Relaxed structures from a DFT study of Cu on Ge's site at the 90° Shockley partial in Ge (Fd-3m)

They can include metastable forms and reference structures, such as a clean host or a free molecule. Learned potentials proposed many of the starting structures, and made any amorphous part.

The defect in the dipole's cell (CuGe575, charge -3), relaxed in r2SCAN:
576
Lattice="19.6782 -19.7375 0.0104 21.9969 19.7375 -0.0297 0 0 16.0607" pbc="T T T"
Ge 20.501 -16.859 0.017
Ge 22.781 -16.021 0.014
Ge 15.737 -13.567 0.012
Ge 22.693 -13.565 0.009
Ge 18.054 -12.736 0.013
Ge 24.969 -12.696 0.007
Ge 11.009 -10.302 0.017
Ge 18.027 -10.268 0.009
Ge 24.95 -10.257 0.002
Ge 20.349 -9.447 0.006
Ge 20.388 -6.983 0.006
Ge 15.735 -6.16 0.001
Ge 22.713 -6.16 0.001
Ge 8.611 -6.145 0.01
Ge 29.569 -6.028 0.021
Ge 36.3 -3.782 -0.014
Ge 8.527 -3.668 -0.001
Ge 15.839 -3.69 0.002
Ge 22.841 -3.697 0.003
Ge 3.824 -2.877 0.022
Ge 18.214 -2.881 0.001
Ge 18.531 -0.427 0.008
Ge 1.125 0.412 0.035
Ge 35.522 2.812 0.005
Ge 7.674 2.919 -0.004
Ge 21.16 2.866 0
Ge 14.36 3.018 0.017
Ge 30.62 3.576 0.037
Ge 23.51 3.695 -0.002
Ge 37.821 3.704 -0.004
Ge 16.663 3.766 0.003
Ge 30.649 6.077 0.012
Ge 16.718 6.204 0.007
Ge 23.612 6.158 -0.002
Ge 32.997 6.928 -0.009
Ge 19.026 7.008 -0.001
Ge 25.954 6.972 0.001
Ge 25.98 9.442 -0.002
Ge 12.147 9.464 -0.013
Ge 19.04 9.457 0.002
Ge 14.446 10.27 0.025
Ge 21.346 10.283 -0.006
Ge 28.314 10.258 0.009
Ge 21.307 12.741 -0.008
Ge 28.287 12.737 -0.004
Ge 16.696 13.518 -0.012
Ge 23.613 13.566 -0.01
Ge 23.517 16.027 -0.01
Ge 18.879 16.833 -0.015
Ge 3.493 -0.413 0.084
Ge 7.952 0.45 0.073
Ge 14.404 12.705 0.06
Ge 31.74 -2.95 0.195
Ge 13.927 0.64 0.275
Ge 32.512 -0.683 0.693
Ge 11.607 0.65 1.305
Ge 34.797 -0.609 1.751
Ge 11.044 3.002 1.841
Ge 12.199 -6.083 1.943
Ge 12.236 -3.577 1.874
Ge 28.677 -2.985 1.914
Ge 24.361 0.391 1.927
Ge 8.717 7.076 1.938
Ge 17.043 -16.856 2.023
Ge 19.336 -16.016 2.025
Ge 19.236 -13.558 2.018
Ge 26.127 -13.525 1.998
Ge 14.505 -12.795 2.018
Ge 21.538 -12.729 2.014
Ge 14.506 -10.299 2.01
Ge 21.51 -10.271 2.011
Ge 28.382 -10.241 1.975
Ge 16.844 -9.462 2.018
Ge 30.696 -9.483 2.012
Ge 9.838 -9.44 2.026
Ge 23.811 -9.432 2.008
Ge 30.645 -7.071 1.957
Ge 16.882 -6.982 2.021
Ge 23.857 -6.979 2.007
Ge 9.844 -6.929 2.013
Ge 19.228 -6.169 2.015
Ge 26.166 -6.155 1.977
Ge 5.031 -3.687 2.035
Ge 19.34 -3.701 2.018
Ge 26.323 -3.7 2.004
Ge 35.209 -3.006 2.021
Ge 21.692 -2.882 2.003
Ge 7.354 -2.827 2.044
Ge 14.682 -2.818 1.986
Ge 28.827 -0.508 1.962
Ge 21.984 -0.425 1.987
Ge 17.498 0.422 2.038
Ge 39.362 0.416 1.99
Ge 24.669 2.848 1.991
Ge 4.264 2.886 2.015
Ge 17.723 2.881 2.015
Ge 34.167 3.523 2.002
Ge 27.065 3.637 1.984
Ge 20.047 3.703 2.009
Ge 6.509 3.77 1.981
Ge 13.274 3.899 1.997
Ge 34.163 6.045 1.994
Ge 27.13 6.119 1.996
Ge 20.146 6.162 2.006
Ge 13.297 6.304 2.01
Ge 29.492 6.916 2.037
Ge 15.606 7.041 2.015
Ge 22.468 6.993 2.004
Ge 29.507 9.421 2.014
Ge 15.601 9.469 2.024
Ge 22.496 9.457 2.004
Ge 17.895 10.286 2.008
Ge 24.819 10.281 2.002
Ge 17.851 12.731 2.005
Ge 24.79 12.749 2.001
Ge 20.141 13.557 2.001
Ge 27.112 13.581 2.003
Ge 20.041 16.009 1.992
Ge 22.321 16.847 1.994
Ge 22.011 19.31 2.006
Ge 32.93 -6.254 2.099
Ge 32.933 -3.821 2.12
Ge 15.183 -0.387 2.084
Ge 4.669 0.435 2.09
Ge 31.712 2.747 2.111
Ge 7.085 -0.355 2.198
Ge 31.107 0.34 2.399
Ge 11.743 -0.357 3.608
Ge 35.78 0.349 3.84
Ge 11.131 -2.765 3.909
Ge 27.679 0.377 3.913
Ge 9.888 3.856 3.863
Ge 9.874 6.28 3.92
Ge 20.513 -16.85 4.032
Ge 22.791 -16.007 4.032
Ge 15.729 -13.585 4.021
Ge 22.694 -13.556 4.022
Ge 18.048 -12.75 4.023
Ge 24.981 -12.721 4.015
Ge 11.007 -10.307 4.028
Ge 18.025 -10.283 4.021
Ge 24.948 -10.277 4.011
Ge 20.346 -9.458 4.018
Ge 27.239 -9.451 3.991
Ge 13.335 -9.43 4.008
Ge 20.385 -6.996 4.017
Ge 27.247 -7.023 3.993
Ge 13.353 -6.924 3.985
Ge 29.56 -6.289 3.991
Ge 22.705 -6.164 4.009
Ge 8.681 -6.056 4.031
Ge 15.716 -6.132 4.025
Ge 29.541 -3.878 4.002
Ge 36.331 -3.765 4.042
Ge 22.811 -3.707 4.014
Ge 15.793 -3.65 4.033
Ge 8.67 -3.533 4.024
Ge 3.796 -2.887 4.032
Ge 18.189 -2.866 4.026
Ge 25.137 -2.898 3.98
Ge 3.475 -0.423 4.039
Ge 25.367 -0.439 3.98
Ge 38.186 -0.437 3.953
Ge 1.148 0.424 4.014
Ge 20.884 0.41 4.029
Ge 28.162 2.809 4.04
Ge 35.489 2.819 3.985
Ge 14.296 2.907 3.981
Ge 21.172 2.867 4.013
Ge 7.623 3.015 4.015
Ge 16.608 3.713 4.018
Ge 23.523 3.693 3.998
Ge 37.807 3.684 3.992
Ge 16.696 6.168 4.02
Ge 23.624 6.163 4.005
Ge 32.997 6.92 4.01
Ge 19.008 6.986 4.012
Ge 25.97 6.979 4
Ge 12.165 7.068 4.021
Ge 19.03 9.439 4.01
Ge 12.152 9.484 4.022
Ge 26 9.459 4.004
Ge 14.46 10.258 4.041
Ge 21.335 10.272 4.012
Ge 28.34 10.294 4.013
Ge 21.298 12.731 4.008
Ge 28.336 12.791 4.005
Ge 16.705 13.529 4.025
Ge 23.602 13.556 4.006
Ge 23.497 16.013 4.001
Ge 18.9 16.847 4.006
Ge 18.509 -0.412 4.085
Ge 14.039 0.444 4.063
Ge 30.606 3.57 4.139
Ge 30.643 6.073 4.082
Ge 14.429 12.683 4.06
Ge 31.793 -3.027 4.176
Ge 8.052 0.626 4.303
Ge 31.238 -0.669 4.703
Ge 10.362 0.64 5.344
Ge 28.917 -0.65 5.733
Ge 10.924 2.982 5.871
Ge 17.018 -16.866 6.035
Ge 19.32 -16.028 6.039
Ge 19.227 -13.567 6.035
Ge 26.126 -13.506 6.038
Ge 14.55 -12.745 6.028
Ge 21.531 -12.739 6.032
Ge 14.527 -10.266 6.014
Ge 21.498 -10.281 6.029
Ge 28.387 -10.25 5.996
Ge 23.802 -9.452 6.019
Ge 30.688 -9.454 6.035
Ge 9.837 -9.444 6.037
Ge 16.86 -9.448 6.025
Ge 16.893 -6.979 6.022
Ge 23.825 -7.003 6.02
Ge 30.671 -7.031 6.033
Ge 9.844 -6.938 6.035
Ge 19.234 -6.167 6.022
Ge 26.133 -6.199 6.006
Ge 12.192 -6.091 6.009
Ge 26.186 -3.76 6.007
Ge 5.014 -3.709 6.029
Ge 19.34 -3.705 6.025
Ge 12.22 -3.587 5.984
Ge 28.495 -3.03 6
Ge 21.687 -2.878 6.017
Ge 35.166 -2.925 6.031
Ge 7.316 -2.823 6.02
Ge 34.89 -0.454 5.956
Ge 21.993 -0.425 6.032
Ge 24.33 0.416 6.003
Ge 39.361 0.408 5.952
Ge 4.272 2.901 6.029
Ge 17.708 2.873 6.028
Ge 24.64 2.871 6.019
Ge 13.237 3.738 6.001
Ge 20.041 3.697 6.016
Ge 27.01 3.694 6.017
Ge 34.309 3.657 6.027
Ge 6.522 3.796 6.043
Ge 34.228 6.134 6.015
Ge 13.269 6.182 6.009
Ge 20.143 6.16 6.018
Ge 27.108 6.162 6.026
Ge 15.573 6.994 6.029
Ge 22.468 6.984 6.013
Ge 8.735 7.054 5.956
Ge 15.588 9.437 6.043
Ge 22.496 9.448 6.015
Ge 29.497 9.452 6.03
Ge 17.892 10.251 6.022
Ge 24.818 10.27 6.012
Ge 17.859 12.694 6.016
Ge 24.784 12.736 6.01
Ge 20.141 13.558 6.016
Ge 27.104 13.562 6.011
Ge 20.058 16.017 6.014
Ge 22.34 16.852 6.014
Ge 22.046 19.32 5.992
Ge 32.974 -6.264 6.089
Ge 32.945 -3.841 6.144
Ge 14.632 -2.818 6.064
Ge 6.804 -0.385 6.131
Ge 4.501 0.433 6.07
Ge 17.324 0.428 6.093
Ge 31.985 2.788 6.132
Ge 29.465 6.964 6.051
Ge 14.898 -0.35 6.202
Ge 32.601 0.371 6.429
Ge 10.231 -0.39 7.622
Ge 27.957 0.336 7.837
Ge 10.85 -2.803 7.916
Ge 36.033 0.374 7.932
Ge 9.892 3.844 7.912
Ge 20.507 -16.855 8.048
Ge 22.787 -16.014 8.045
Ge 15.734 -13.567 8.043
Ge 22.699 -13.556 8.04
Ge 18.053 -12.737 8.044
Ge 24.978 -12.687 8.037
Ge 11.006 -10.3 8.047
Ge 18.024 -10.269 8.039
Ge 24.954 -10.244 8.032
Ge 13.342 -9.457 8.024
Ge 20.346 -9.448 8.037
Ge 27.256 -9.424 8.007
Ge 13.377 -6.967 8.001
Ge 20.379 -6.984 8.036
Ge 27.272 -6.982 8.022
Ge 15.73 -6.161 8.031
Ge 22.705 -6.161 8.03
Ge 29.583 -6.186 8.046
Ge 8.611 -6.143 8.04
Ge 36.314 -3.794 8.016
Ge 8.528 -3.667 8.03
Ge 15.826 -3.69 8.032
Ge 22.806 -3.698 8.03
Ge 29.603 -3.738 8.048
Ge 18.196 -2.881 8.028
Ge 25.142 -2.882 8.016
Ge 18.523 -0.428 8.038
Ge 25.526 -0.435 7.953
Ge 38.34 -0.436 7.99
Ge 20.858 0.416 8.014
Ge 28.205 2.808 7.981
Ge 35.521 2.814 8.037
Ge 7.675 2.919 8.026
Ge 21.154 2.87 8.03
Ge 14.363 3.01 8.047
Ge 23.502 3.702 8.025
Ge 37.823 3.703 8.027
Ge 16.664 3.765 8.034
Ge 30.647 6.083 8.043
Ge 16.72 6.203 8.037
Ge 23.609 6.165 8.028
Ge 9.867 6.266 7.965
Ge 32.996 6.931 8.02
Ge 12.167 7.04 8.008
Ge 19.027 7.007 8.029
Ge 25.946 6.988 8.029
Ge 12.155 9.462 8.016
Ge 19.044 9.455 8.032
Ge 25.977 9.454 8.029
Ge 21.348 10.283 8.024
Ge 28.313 10.264 8.039
Ge 21.309 12.741 8.023
Ge 28.288 12.741 8.027
Ge 16.713 13.508 8.018
Ge 23.615 13.567 8.021
Ge 23.525 16.027 8.02
Ge 18.889 16.832 8.019
Ge 3.83 -2.876 8.053
Ge 3.499 -0.412 8.118
Ge 1.135 0.415 8.069
Ge 7.952 0.45 8.104
Ge 30.62 3.578 8.066
Ge 14.456 10.26 8.055
Ge 14.423 12.693 8.091
Ge 31.921 -2.994 8.195
Ge 13.927 0.634 8.306
Ge 32.478 -0.647 8.716
Ge 11.607 0.648 9.336
Ge 34.789 -0.638 9.763
Ge 12.232 -3.576 9.907
Ge 11.044 3 9.872
Ge 19.236 -13.557 10.049
Ge 26.129 -13.523 10.03
Ge 14.502 -12.798 10.049
Ge 21.539 -12.729 10.045
Ge 14.502 -10.3 10.04
Ge 21.508 -10.27 10.041
Ge 28.379 -10.241 10.014
Ge 16.84 -9.465 10.049
Ge 30.694 -9.486 10.034
Ge 23.811 -9.433 10.043
Ge 23.842 -6.98 10.04
Ge 9.843 -6.927 10.044
Ge 19.222 -6.17 10.046
Ge 26.154 -6.164 10.037
Ge 12.197 -6.082 9.974
Ge 19.32 -3.701 10.043
Ge 26.238 -3.707 10.03
Ge 35.213 -3.028 10.049
Ge 21.667 -2.878 10.031
Ge 14.677 -2.819 10.02
Ge 28.804 -0.453 9.98
Ge 21.969 -0.422 10.014
Ge 24.343 0.403 9.962
Ge 39.364 0.415 10.023
Ge 4.267 2.888 10.046
Ge 17.722 2.881 10.046
Ge 24.66 2.858 10.019
Ge 34.165 3.523 10.033
Ge 20.045 3.705 10.041
Ge 27.053 3.655 10.012
Ge 6.511 3.772 10.011
Ge 13.276 3.893 10.025
Ge 34.158 6.046 10.024
Ge 27.123 6.135 10.019
Ge 20.145 6.163 10.039
Ge 13.301 6.297 10.038
Ge 15.608 7.039 10.046
Ge 22.466 6.995 10.035
Ge 8.72 7.074 9.967
Ge 29.505 9.426 10.043
Ge 22.497 9.458 10.036
Ge 17.9 10.283 10.04
Ge 24.817 10.285 10.035
Ge 17.855 12.726 10.043
Ge 24.79 12.751 10.034
Ge 20.144 13.557 10.033
Ge 27.113 13.582 10.035
Ge 20.049 16.008 10.025
Ge 22.328 16.847 10.024
Ge 22.015 19.31 10.036
Ge 17.044 -16.857 10.054
Ge 19.338 -16.015 10.056
Ge 9.837 -9.438 10.056
Ge 30.672 -7.066 10.051
Ge 16.877 -6.984 10.051
Ge 32.963 -6.275 10.139
Ge 5.034 -3.687 10.067
Ge 28.557 -2.918 10.061
Ge 7.356 -2.827 10.076
Ge 15.181 -0.389 10.116
Ge 4.675 0.436 10.122
Ge 17.496 0.422 10.069
Ge 31.705 2.748 10.142
Ge 29.488 6.923 10.065
Ge 15.605 9.468 10.061
Ge 32.94 -3.85 10.221
Ge 7.088 -0.355 10.23
Ge 31.101 0.337 10.464
Ge 11.743 -0.357 11.64
Ge 11.13 -2.765 11.942
Ge 35.748 0.34 11.873
Ge 9.888 3.856 11.893
Ge 24.98 -12.722 12.047
Ge 24.946 -10.278 12.046
Ge 20.345 -9.459 12.049
Ge 27.237 -9.454 12.031
Ge 13.334 -9.43 12.039
Ge 20.383 -6.996 12.047
Ge 27.244 -7.025 12.048
Ge 13.353 -6.924 12.016
Ge 22.703 -6.164 12.048
Ge 22.796 -3.705 12.029
Ge 25.116 -2.891 12.033
Ge 25.357 -0.432 12.004
Ge 38.168 -0.44 11.972
Ge 1.149 0.424 12.044
Ge 27.668 0.392 11.956
Ge 35.482 2.814 12.014
Ge 14.296 2.907 12.013
Ge 21.171 2.868 12.044
Ge 7.623 3.015 12.046
Ge 16.608 3.713 12.049
Ge 23.522 3.693 12.033
Ge 37.803 3.68 12.021
Ge 23.623 6.163 12.036
Ge 9.874 6.278 11.952
Ge 32.996 6.921 12.042
Ge 19.007 6.986 12.044
Ge 25.969 6.979 12.032
Ge 12.164 7.068 12.04
Ge 19.03 9.439 12.045
Ge 25.999 9.459 12.035
Ge 21.335 10.272 12.044
Ge 28.338 10.294 12.044
Ge 21.298 12.73 12.042
Ge 28.335 12.791 12.036
Ge 23.601 13.557 12.038
Ge 23.499 16.013 12.033
Ge 18.894 16.844 12.031
Ge 20.514 -16.851 12.062
Ge 22.792 -16.008 12.062
Ge 15.726 -13.588 12.051
Ge 22.694 -13.557 12.053
Ge 18.046 -12.752 12.054
Ge 11.006 -10.307 12.058
Ge 18.024 -10.284 12.051
Ge 29.555 -6.289 12.062
Ge 8.68 -6.056 12.063
Ge 15.716 -6.132 12.057
Ge 29.522 -3.878 12.066
Ge 36.326 -3.77 12.085
Ge 15.792 -3.649 12.065
Ge 8.669 -3.533 12.057
Ge 3.797 -2.887 12.062
Ge 18.188 -2.866 12.06
Ge 3.476 -0.423 12.068
Ge 18.508 -0.412 12.116
Ge 14.039 0.445 12.094
Ge 20.883 0.411 12.064
Ge 28.16 2.82 12.053
Ge 30.641 6.077 12.106
Ge 16.696 6.168 12.053
Ge 12.15 9.484 12.051
Ge 14.458 10.258 12.075
Ge 14.425 12.682 12.127
Ge 16.703 13.525 12.059
Ge 31.775 -3.03 12.248
Ge 30.607 3.573 12.175
Ge 8.054 0.626 12.334
Ge 31.206 -0.673 12.769
Ge 10.363 0.641 13.376
Ge 28.867 -0.715 13.741
Ge 10.924 2.984 13.903
Ge 14.528 -10.266 14.044
Ge 28.388 -10.256 14.034
Ge 12.192 -6.092 14.041
Ge 26.226 -3.748 14.013
Ge 12.223 -3.588 14.016
Ge 34.87 -0.465 13.995
Ge 24.342 0.408 14.047
Ge 39.348 0.407 13.976
Ge 24.645 2.864 14.05
Ge 13.235 3.745 14.029
Ge 20.042 3.696 14.049
Ge 34.228 6.133 14.045
Ge 13.265 6.19 14.038
Ge 22.469 6.982 14.046
Ge 8.732 7.051 13.985
Ge 22.495 9.446 14.047
Ge 24.818 10.266 14.045
Ge 24.784 12.734 14.042
Ge 20.136 13.557 14.046
Ge 27.104 13.561 14.043
Ge 20.051 16.016 14.044
Ge 22.333 16.852 14.041
Ge 22.036 19.319 14.014
Ge 17.015 -16.866 14.064
Ge 19.317 -16.03 14.067
Ge 19.225 -13.569 14.065
Ge 26.124 -13.51 14.07
Ge 14.55 -12.745 14.059
Ge 21.529 -12.741 14.063
Ge 21.498 -10.283 14.059
Ge 23.8 -9.451 14.053
Ge 30.686 -9.453 14.058
Ge 9.837 -9.447 14.068
Ge 16.862 -9.448 14.056
Ge 16.897 -6.978 14.052
Ge 23.837 -7.002 14.053
Ge 30.633 -7.04 14.127
Ge 9.843 -6.94 14.065
Ge 19.239 -6.166 14.055
Ge 26.139 -6.188 14.062
Ge 32.931 -6.246 14.13
Ge 5.011 -3.71 14.06
Ge 19.354 -3.704 14.054
Ge 28.545 -3.09 14.126
Ge 21.706 -2.88 14.055
Ge 35.128 -2.937 14.059
Ge 7.313 -2.824 14.052
Ge 14.636 -2.817 14.099
Ge 22.002 -0.426 14.062
Ge 4.5 0.431 14.1
Ge 17.327 0.427 14.126
Ge 4.27 2.899 14.059
Ge 17.709 2.873 14.059
Ge 27.018 3.677 14.054
Ge 34.304 3.655 14.058
Ge 6.52 3.793 14.073
Ge 27.111 6.148 14.052
Ge 20.143 6.159 14.05
Ge 15.571 6.997 14.06
Ge 29.465 6.959 14.083
Ge 15.583 9.438 14.08
Ge 29.496 9.448 14.059
Ge 17.886 10.254 14.053
Ge 17.854 12.698 14.054
Ge 6.804 -0.385 14.161
Ge 14.899 -0.348 14.233
Ge 31.982 2.782 14.163
Ge 32.897 -3.82 14.256
Ge 32.589 0.369 14.484
Ge 10.231 -0.39 15.652
Ge 10.851 -2.804 15.947
Ge 27.989 0.303 15.872
Ge 9.89 3.846 15.943
Ge 27.242 -9.425 16.036
Ge 13.38 -6.967 16.031
Ge 27.328 -6.993 16.049
Cu 29.597 -3.743 16.035
Ge 25.187 -2.906 16.048
Ge 25.554 -0.454 15.986
Ge 38.336 -0.435 16.017
Ge 20.868 0.411 16.048
Ge 36.032 0.373 15.961
Ge 28.213 2.779 16.015
Ge 9.865 6.268 15.996
Ge 12.164 7.045 16.039
Ge 13.345 -9.456 16.055
